Relaxed structures: amorphous Ta40Ti39Nb21 oxide

A learned potential made each cell by melting and quenching, and DFT then relaxed it at 0 K.

A cell of the glass, with its volume free (Nb6O69Ta12Ti12), relaxed in r2SCAN+rVV10:
99
Lattice="10.7927 0 0 0 10.7927 0 0 0 10.7927" pbc="T T T"
O 9.787 3.944 0.001
O 0.303 1.387 0.095
O 2.243 6.654 0.056
Ti 0.562 3.2 0.226
O 5.198 5.45 0.182
O 2.908 9.39 0.198
Ta 1.91 0.212 0.325
O 5.376 0.886 0.284
O 9.173 9.254 0.441
Ti 8.099 4.41 0.503
Ta 7.568 8.196 0.696
O 7.005 3.077 0.832
O 8.638 1.065 1.177
O 1.861 4.13 1.264
O 7.74 6.142 1.331
Ti 6.8 1.262 1.37
O 5.729 7.784 1.607
O 2.647 1.233 1.849
Ta 1.866 6.118 1.766
O 10.69 6.055 1.838
O 6.813 10.019 1.795
O 0.725 10.349 1.823
Ti 5.336 5.958 1.903
Ti 10.121 0.908 2.099
O 0.34 2.541 2.24
O 4.073 3.334 2.308
O 3.671 6.088 2.465
O 1.65 7.869 2.475
O 8.999 4.239 2.602
O 8.125 8.083 2.651
Nb 2.247 2.701 2.928
Nb 9.176 6.441 2.928
O 6.222 1.652 3.045
O 6.066 4.729 3.173
Nb 6.194 8.936 3.218
Ti 0.533 9.041 3.313
O 9.695 10.226 3.343
Ti 5.183 3.034 3.619
O 9.103 1.729 3.786
O 1.905 4.656 3.937
O 10.282 7.591 3.901
O 6.001 7.136 4.112
O 4.71 9.554 4.069
Nb 8.862 3.533 4.316
O 1.41 1.682 4.425
O 8.366 5.64 4.459
O 3.657 2.512 4.583
O 1.507 9.49 4.735
O 7.139 9.852 4.729
Ti 8.764 0.067 4.801
O 7.067 3.544 5.13
Ta 6.376 5.582 5.059
O 2.806 7.037 5.228
O 4.591 4.961 5.453
O 10.192 3.859 5.572
Ta 2.622 5.191 5.568
O 5.701 1.221 5.837
Ti 5.494 10.13 5.851
Ta 2.486 1.503 6.018
Ta 2.718 8.765 6.032
O 9.884 10.304 5.985
O 3.496 10.653 6.001
O 8.415 1.486 6.329
O 7.233 6.336 6.532
O 2.021 3.429 6.639
O 4.581 8.52 6.568
O 1.197 5.693 6.749
Nb 6.754 2.226 6.981
O 1.113 0.848 7.087
O 6.529 9.706 7.294
Ti 10.033 0.805 7.386
Ta 0.147 4.173 7.429
O 3.769 2.013 7.567
O 6.253 3.969 7.589
O 1.871 8.626 7.63
O 9.007 8.085 7.822
O 10.066 2.562 7.937
O 9.546 5.286 7.964
O 3.748 5.005 8.149
Ta 8.116 6.487 8.225
O 6.413 1.46 8.586
Ti 3.022 3.335 8.597
O 6.117 6.78 8.619
Nb 5.391 8.767 8.57
O 9.426 10.597 8.708
O 4.375 10.329 8.816
O 3.834 7.722 9.018
Ta 5.435 4.954 9.131
O 1.244 3.807 9.159
Ti 4.705 1.218 9.484
O 0.322 7.449 9.455
Ta 9.838 8.863 9.462
O 7.472 4.923 9.608
Ta 2.113 8.206 9.644
O 4.602 3.244 9.674
O 0.839 9.812 9.801
O 2.783 1.489 9.933
O 8.478 7.297 10.018
O 6.476 8.982 10.108

A cell of the glass, with its volume free (Nb6O69Ta12Ti12), relaxed in r2SCAN+rVV10:
99
Lattice="10.7874 0 0 0 10.7874 0 0 0 10.7874" pbc="T T T"
O 8.755 8.216 0.015
O 1.238 1.034 0.103
O 5.248 1.145 0.062
Ta 1.749 6.593 0.126
O 8.215 1.651 0.412
O 8.221 4.442 0.586
O 3.454 5.414 0.668
O 0.327 8.413 0.692
O 0.375 5.527 0.841
O 10.594 2.864 1.067
O 3.317 10.436 1.108
Ti 7.78 0.003 1.318
Ta 9.753 4.506 1.571
Ti 4.781 0.639 1.746
Ta 1.901 2.251 1.673
Ti 3.538 8.798 1.742
Nb 9.531 8.336 1.809
O 2.266 7.118 1.982
O 9.513 10.367 2.001
O 7.597 8.846 2.241
O 3.676 1.992 2.286
O 6.644 0.774 2.366
O 9.329 6.521 2.411
O 4.9 7.232 2.395
Ti 3.889 5.745 2.489
O 5.096 9.616 2.5
O 1.699 3.818 2.721
O 1.111 0.929 2.777
O 4.987 4.532 3.226
O 2.592 9.083 3.297
O 9.276 4.131 3.355
O 10.719 8.616 3.415
Ta 6.286 8.301 3.604
Ti 0.009 10.649 3.677
Ti 1.47 7.396 3.791
O 7.21 6.683 3.924
O 2.8 5.89 4.033
O 9.461 1.063 4.21
O 0.263 6.014 4.321
O 7.216 3.112 4.489
Nb 9.053 6.111 4.522
Nb 1.815 4.25 4.721
O 3.891 0.418 4.769
Ta 9.125 2.766 4.872
O 4.817 8.392 4.91
O 0.29 3.226 5.03
O 3.402 3.239 5.018
Ta 5.606 3.936 4.973
O 7.261 9.332 4.972
Ti 3.362 9.406 5.015
O 1.062 10.418 5.129
O 1.966 8.062 5.369
O 8.991 7.498 5.643
O 8.867 4.758 5.831
O 5.978 5.358 6.075
Nb 3.876 1.509 6.276
O 5.385 2.7 6.352
O 1.95 5.04 6.443
Nb 8.174 9.105 6.627
O 9.832 9.91 6.552
O 9.013 2.373 6.701
Ti 0.889 9.293 6.662
O 2.945 9.676 6.879
O 0.316 7.568 6.975
O 2.276 1.441 7.221
O 4.981 0.473 7.372
O 6.949 7.583 7.428
Ti 9.107 3.903 7.721
Ta 1.214 6.141 7.792
Ti 6.321 5.898 7.906
O 10.498 4.966 8.01
O 2.848 7.311 7.954
O 7.211 10.061 8.006
O 7.435 4.471 8.425
O 4.676 5.482 8.499
O 9.041 8.319 8.461
O 3.709 2.886 8.592
O 1.153 9.534 8.615
Ta 3.215 8.947 8.721
O 0.451 2.016 8.804
O 6.74 1.787 8.88
O 5.122 9.001 8.998
Ta 5.643 0.239 9.149
Ta 2.265 1.659 9.209
O 3.459 0.124 9.33
O 9.163 3.002 9.371
O 2.172 5.31 9.415
Nb 7.294 8.37 9.4
O 0.565 7.134 9.472
O 6.637 6.722 9.74
Ti 10.403 8.874 9.687
Ta 3.962 4.33 9.812
O 9.812 10.607 9.956
Ta 7.359 3.047 10.145
Ti 10.249 1.553 10.292
O 6.867 9.992 10.548
O 5.643 3.858 10.556
O 2.975 8.161 10.564
O 2.637 2.986 10.729

A cell of the glass, with its volume free (Nb6O67Ta12Ti11), relaxed in r2SCAN+rVV10:
96
Lattice="10.8675 0 0 0 10.8675 0 0 0 10.8675" pbc="T T T"
O 9.954 4.195 0.119
Ti 0.88 4.743 0.057
Nb 8.7 5.928 0.244
Ta 9.984 2.215 0.305
O 7.97 2.798 0.268
O 1.003 2.876 0.265
Ti 3.723 8.369 0.283
O 0.256 0.505 0.394
O 8 7.691 0.491
O 5.323 9.532 0.468
O 7.782 10.814 0.619
O 5.806 4.1 0.672
Ta 2.055 0.619 0.883
O 2.652 9.728 1.108
Nb 5.81 0.277 1.211
O 4.221 6.89 1.181
O 0.13 8.532 1.224
Ta 3.319 5.256 1.74
O 1.451 5.443 1.691
O 8.214 5.072 1.814
O 4.247 0.895 2.018
Ti 6.963 3.67 1.958
O 9.588 1.789 2.101
O 6.912 1.779 2.359
O 3.65 3.547 2.414
O 1.861 1.452 2.552
O 8.98 9.671 2.624
Ti 8.357 0.61 2.752
O 6.598 10.127 2.904
Ta 10.661 8.545 3.037
O 6.22 4.464 3.44
Ta 3.425 2.029 3.612
O 3.424 5.9 3.577
O 9.219 7.49 3.639
O 6.386 7.229 3.664
Ta 7.592 8.675 3.72
O 1.308 7.623 3.756
O 0.164 10.102 4.034
O 5.189 2.173 4.284
O 3.752 8.669 4.439
O 8.779 0.647 4.531
O 3.124 0.419 4.778
Ta 6.142 5.712 4.848
Nb 2.754 7.082 4.848
O 0.312 1.701 5.015
O 2.587 3.039 5.056
O 7.727 9.18 5.481
Nb 10.345 0.162 5.56
O 5.664 10.848 5.588
O 4.602 6.33 5.772
Nb 4.022 10.017 5.783
Ti 6.008 2.183 5.918
O 7.644 6.134 5.866
O 1.445 6.207 6.017
O 6.453 4.072 6.133
Ta 1.398 2.512 6.446
O 0.631 9.52 6.374
O 0.353 3.951 6.711
O 3.044 8.144 6.741
O 7.353 1.225 6.759
O 5.509 8.771 6.834
O 4.58 2.055 6.91
Ta 7.04 10.234 7.082
O 9.16 10.446 7.248
O 0.399 0.995 7.348
Ta 0.409 5.804 7.548
O 3.117 10.632 7.49
Ta 7.551 5.071 7.602
O 9.407 5.635 7.671
Ti 1.721 9.184 7.663
Nb 4.663 7.317 7.765
O 2.473 2.65 8.075
O 3.534 5.702 8.084
O 6.197 6.282 8.091
O 5.584 0.107 8.303
O 0.697 7.55 8.281
O 7.296 3.347 8.391
Ti 10.274 0.014 8.703
Ta 4.23 1.283 8.675
O 7.323 9.279 8.763
Ti 3.161 4.229 8.964
O 1.183 4.865 9.01
O 4.7 3.221 9.157
O 1.069 9.889 9.229
O 4.279 8.187 9.331
O 9.531 1.452 9.462
O 7.718 5.34 9.718
O 9.662 9.393 9.839
Ti 6.527 3.099 10.066
O 3.057 1.002 10.177
Ti 0.447 8.221 10.287
O 5.711 1.414 10.458
O 10.492 6.48 10.538
O 2.105 7.649 10.532
Ti 7.943 9.303 10.454
O 2.975 4.65 10.753

A cell of the glass, with its volume free (Nb7O67Ta11Ti11), relaxed in r2SCAN+rVV10:
96
Lattice="10.9238 0 0 0 10.9238 0 0 0 10.9238" pbc="T T T"
Nb 10.315 7.393 0.128
Ti 0.368 1.815 0.664
O 6.159 6.408 0.679
Ti 7.83 0.933 1.022
O 9.611 1.268 1.022
O 2.963 9.585 0.958
O 8.283 4.567 1.114
O 0.591 10.643 1.056
O 9.589 8.683 1.33
O 6.98 10.274 1.257
O 4.592 0.875 1.429
O 0.168 3.457 1.401
O 4.115 3.796 1.552
Ta 5.132 9.879 1.607
Nb 4.779 5.569 1.745
O 10.24 6.328 1.903
O 1.952 1.455 2.05
Ti 9.758 4.497 2.07
O 7.172 1.827 2.478
Ta 3.61 2.234 2.457
O 5.264 8.209 2.559
Nb 1.611 10.186 2.619
O 0.865 8.516 2.765
O 6.092 5.017 2.992
O 3.572 6.213 2.996
Ta 9.846 7.988 3.126
O 7.934 7.542 3.294
O 3.493 10.216 3.328
O 5.999 10.345 3.632
O 9.392 3.761 3.695
O 2.64 3.225 3.88
O 4.797 1.79 3.957
Ti 6.485 8.34 3.977
O 0.83 10.75 4.186
Nb 6.938 1.515 4.317
O 9.457 9.336 4.415
O 10.524 6.794 4.48
O 8.703 1.208 4.785
Ti 6.533 5.088 4.766
O 5.713 6.866 4.816
Nb 4.366 0.062 4.905
Ti 3.748 6.213 4.87
O 6.951 3.252 4.952
Ti 9.718 2.769 5.218
O 0.459 2.079 5.285
Ti 1.785 3.613 5.39
O 2.827 0.811 5.534
O 2.3 5.336 5.471
O 8.112 5.614 5.631
O 10.889 4.422 5.683
O 4.89 4.763 5.685
O 7.061 9.065 5.715
O 3.317 7.628 5.798
O 6.049 0.624 5.933
Ta 0.993 0.221 6.118
Ta 9.862 6.006 6.066
Nb 8.929 9.401 6.29
O 4.384 9.758 6.35
O 10.105 10.817 6.637
O 1.639 9.467 6.691
O 9.772 7.87 6.773
O 2.837 3.059 6.891
O 9.338 2.853 7.081
Ti 4.459 3.881 7.296
Ta 3.11 8.507 7.502
Nb 6.063 9.982 7.512
O 1.284 1.189 7.743
O 6.164 3.181 7.763
O 10.01 5.591 7.934
O 7.872 9.807 7.935
O 5.043 8.39 8.258
O 1.167 4.247 8.384
O 3.936 5.078 8.424
Ta 10.009 3.784 8.536
O 2.38 7.095 8.459
O 5.664 0.39 8.651
Ta 2.038 2.512 8.894
O 3.99 2.352 9.001
O 2.916 9.834 8.955
O 6.549 6.345 9.19
Ta 5.874 2.359 9.396
O 8.465 4.028 9.483
Ta 2.333 5.48 9.705
O 0.028 2.54 9.758
Ti 5.275 7.269 10.035
O 0.476 8.76 10.103
O 1.86 1.067 10.306
O 7.292 1.514 10.349
O 8.881 6.675 10.3
O 2.432 3.754 10.445
O 5.98 3.906 10.47
Ti 7.388 5.226 10.475
Ta 1.829 10.045 10.455
O 0.831 6.102 10.625
O 3.763 6.268 10.855
O 5.267 8.89 10.879

A cell of the glass, with its volume free (Nb6O69Ta12Ti12), relaxed in r2SCAN+rVV10:
99
Lattice="10.854 0 0 0 10.854 0 0 0 10.854" pbc="T T T"
O 7.467 3.01 0.241
Ti 3.013 4.904 0.151
Ti 10.105 0.037 0.387
Nb 4.166 1.984 0.435
O 6.5 8.967 0.53
O 10.028 2.159 0.588
O 8.629 7.82 0.574
Ti 10.614 7.938 0.707
O 4.04 6.259 0.786
O 8.197 0.099 1.008
O 0.924 0.367 0.996
O 1.536 8.396 1.024
Ta 5.036 7.824 1.146
O 1.597 5.447 1.152
Ti 2.248 10.026 1.241
O 3.154 3.51 1.423
O 3.643 0.6 1.553
Nb 6.935 1.453 1.581
Ti 8.08 9.051 1.739
O 9.962 9.531 1.704
O 5.369 2.629 2.09
O 4.027 9.057 2.104
Ti 9.867 2.751 2.333
O 10.5 7.047 2.372
O 10.267 4.425 2.483
O 6.246 7.257 2.464
O 6.021 0.084 2.552
O 8.155 2.304 2.779
Ta 0.884 5.775 2.852
Nb 3.999 3.495 3.312
O 5.08 5.055 3.349
O 2.151 10.36 3.261
O 0.372 2.098 3.42
Ta 4.286 10.707 3.493
O 2.107 7.101 3.593
O 8.355 8.832 3.619
O 2.071 4.097 3.706
O 3.705 1.601 3.806
O 9.824 0.179 4.342
Ti 0.798 0.356 4.277
O 8.137 5.792 4.294
Ta 6.319 6.297 4.281
O 0.277 5.338 4.784
Ti 2.182 8.308 4.917
O 3.77 9.271 4.897
O 5.513 0.062 4.997
Ta 0.819 3.312 5.071
O 6.002 7.961 5.139
O 0.616 9.352 5.073
Ta 9.31 9.372 5.135
O 4.087 3.568 5.199
Ti 9.502 5.85 5.529
O 1.344 1.506 5.582
O 9.803 3.282 5.58
O 5.905 5.369 5.82
O 9.65 7.582 5.782
O 6.734 2.899 5.862
O 7.712 9.817 6.138
Ta 5.594 9.506 6.243
O 2.397 7.108 6.282
Ti 8.206 3.347 6.674
Ta 5.096 3.793 6.745
O 1.677 3.867 6.748
O 8.638 5.149 7.008
O 9.821 10.208 7.136
O 4.036 5.218 7.478
O 4.099 9.462 7.477
O 6.248 0.159 7.551
O 0.257 5.928 7.574
O 3.873 2.547 7.655
Ta 2.247 5.799 7.661
O 6.321 8.263 7.826
Nb 8.042 0.056 7.891
O 8.43 2.035 7.962
O 1.486 9.034 8.067
O 1.344 0.872 8.175
O 6.534 3.893 8.195
Ta 2.102 2.572 8.374
Ti 0.267 10.253 8.459
O 8.594 7.311 8.705
O 0.135 3.11 8.884
Nb 9.736 5.917 8.862
Ta 3.215 8.785 8.967
O 2.602 6.942 9.126
O 2.272 4.441 9.283
O 7.85 9.793 9.337
O 9.711 0.697 9.428
Nb 6.932 8.07 9.512
O 8.762 4.408 9.556
Ti 9.545 2.597 9.665
O 4.84 8.125 9.941
Ta 6.627 4.323 10.024
O 2.755 2.012 10.07
O 10.64 9.425 10.122
O 6.654 6.187 10.301
O 10.691 6.516 10.305
O 2.924 10.033 10.284
O 4.832 3.915 10.438
O 5.757 1.203 10.777

A cell of the glass, with its volume free (Nb6O69Ta12Ti12), relaxed in r2SCAN+rVV10:
99
Lattice="10.8491 0 0 0 10.8491 0 0 0 10.8491" pbc="T T T"
Ti 7.727 0.779 0.024
O 5.91 0.644 0.199
O 3.131 2.007 0.197
Ta 2.948 8.392 0.649
O 4.732 9.042 0.596
O 8.813 7.775 0.89
O 0.464 0.792 1.345
Nb 8.938 3.369 1.303
Ti 2.588 5.103 1.335
O 8.615 1.281 1.636
O 3.205 6.786 1.64
O 1.373 8.976 1.702
O 3.93 4.035 1.775
Nb 3.762 2.097 1.933
O 7.063 9.678 2.062
O 9.449 5.147 2.21
O 3.973 0.168 2.332
O 7.374 3.773 2.363
O 1.211 4.739 2.437
Ta 8.387 8.411 2.615
O 9.856 9.718 2.623
O 10.089 2.773 2.885
O 7.242 6.824 2.905
Ta 10.116 0.9 2.952
Nb 5.378 9.949 2.95
O 2.409 2.216 3.191
O 5.293 2.374 3.233
O 9.994 7.376 3.323
Nb 7.831 5.193 3.524
Ta 0.682 8.692 3.535
Ti 0.095 5.624 3.586
O 1.415 6.971 3.645
O 4.54 8.454 3.712
O 0.901 0.209 3.858
O 5.862 10.801 4.433
O 7.854 8.792 4.522
O 9.118 0.543 4.576
O 6.452 4.588 4.72
O 9.287 5.174 4.748
Nb 2.123 1.375 4.938
Ta 5.205 3.189 4.891
O 3.631 4.185 5.038
O 2.032 8.953 5.037
O 10.405 9.089 5.144
O 3.946 1.426 5.496
O 0.656 5.288 5.53
Ti 4.032 8.151 5.478
Ta 8.698 9.882 5.742
O 1.502 2.76 5.909
O 3.065 6.622 6.022
O 5.548 7.329 6.194
O 6.158 2.334 6.308
O 4.362 9.717 6.28
O 7.379 0.345 6.428
Ti 5.363 0.387 6.411
Nb 2.422 4.978 6.387
O 1.416 0.262 6.452
Ti 0.91 9.258 6.546
Ti 9.904 5.894 6.651
O 8.158 6.419 6.667
O 9.917 2.075 7.054
O 10.691 7.508 7.198
O 7.782 8.98 7.349
Ta 8.124 1.898 7.38
O 9.977 10.097 7.376
Ta 6.73 7.246 7.642
O 3.543 4.185 7.722
Ti 0.957 1.63 7.751
O 2.046 8.66 7.78
O 1.523 5.755 8.075
O 7.577 3.476 8.186
O 9.885 4.919 8.172
O 5.315 0.29 8.266
O 2.83 1.556 8.309
O 1.209 3.285 8.511
O 6.336 5.746 8.739
Ti 1.144 7.384 8.76
O 5.519 8.388 8.781
O 8.27 0.808 8.883
Ta 9.022 9.457 8.986
O 8.439 7.555 9.165
O 0.462 0.815 9.292
Ta 3.223 3.101 9.303
Ti 0.323 4.562 9.491
Ti 6.728 4.17 9.613
O 10.816 8.86 9.609
O 5.069 3.422 9.761
Ta 5.429 9.968 9.785
O 2.542 7.399 10.023
O 7.271 9.761 9.994
O 0.016 6.312 10.223
O 2.214 4.478 10.429
Ti 9.039 6.501 10.541
O 2.435 10.039 10.46
O 7.697 2.648 10.696
O 9.411 10.433 10.689
Ta 0.608 10.51 10.739
O 10.286 3.639 10.801
O 7.945 5.083 10.846
